Monoclinic CsAg2AuS2 from first principles

CsAg2AuS2 was derived from RbAg2AuS2 (C2/m; itself a constructed crystal) by rearranging the Ag and Au atoms into a pattern of space group C2/c, then replacing Rb by Cs.

How was it computed?
Structure relaxed by r2SCAN in the program VASP. Also run on that structure: the hybrid HSE06 (VASP). Relaxed separately: PBEsol (VASP) and the machine-learned potential MACE-MPA-0.

Computing times, on virtual CPUs of a shared Intel Xeon server
Method | k-points | One run
r2SCAN (VASP) | 5×5×3 | 7.1 min on 2 CPUs
PBEsol (VASP) | 5×5×3 | 5 min on 1 CPU
MS-B86bl (VASP) | 5×5×3 | 6.3 min on 2 CPUs
r2SCANh (VASP) | 3×3×1 | 3 min on 6 CPUs
HSE06 (VASP) | 3×3×1 | 3 min on 6 CPUs
MACE-MPA-0 | n/a | under 1 s on 1 CPU
One run is the wall time to compute the 12-atom cell from scratch, at fixed geometry with those k-points, plus any analysis of its bands, orbitals and charges, which differs between methods.

The formation energy's elemental references include the S8 molecule.

Where are the atoms?
The crystal is monoclinic, C2/c (No. 15), with a = 10.257 Å, b = 6.022 Å, c = 11.932 Å, β = 91.1°. Its sites are S 8f (0.3322, 0.492, 0.1364); Cs 4e (0, 0.493, 1/4); Ag 4a (0, 0, 0), 4d (1/4, 3/4, 0); Au 4c (1/4, 1/4, 0).

What is known of its stability?
At 0 K, MACE-MPA-0 finds a vibration that is very soft or unstable.

What does the calculation predict?
Property | Method and value
Band gap (eV) | r2SCAN gives 2.14, HSE06 gives 2.76, PBEsol gives 1.73
Formation energy (eV/atom) | r2SCAN gives −0.569, PBEsol gives −0.452, MACE-MPA-0 gives −0.492
Volume per atom (Å³) | r2SCAN gives 30.70, PBEsol gives 29.61, MACE-MPA-0 gives 32.37
Bulk modulus (GPa) | MACE-MPA-0 gives 14
Harmonic-mean electron mass (m_e) | r2SCAN gives 0.479
Harmonic-mean hole mass (m_e) | r2SCAN gives 0.58, PBEsol gives 0.50

In r2SCAN the gap is indirect; the valence edge is mainly Ag d, S p and Au d; the conduction edge is mainly Au p and Ag p.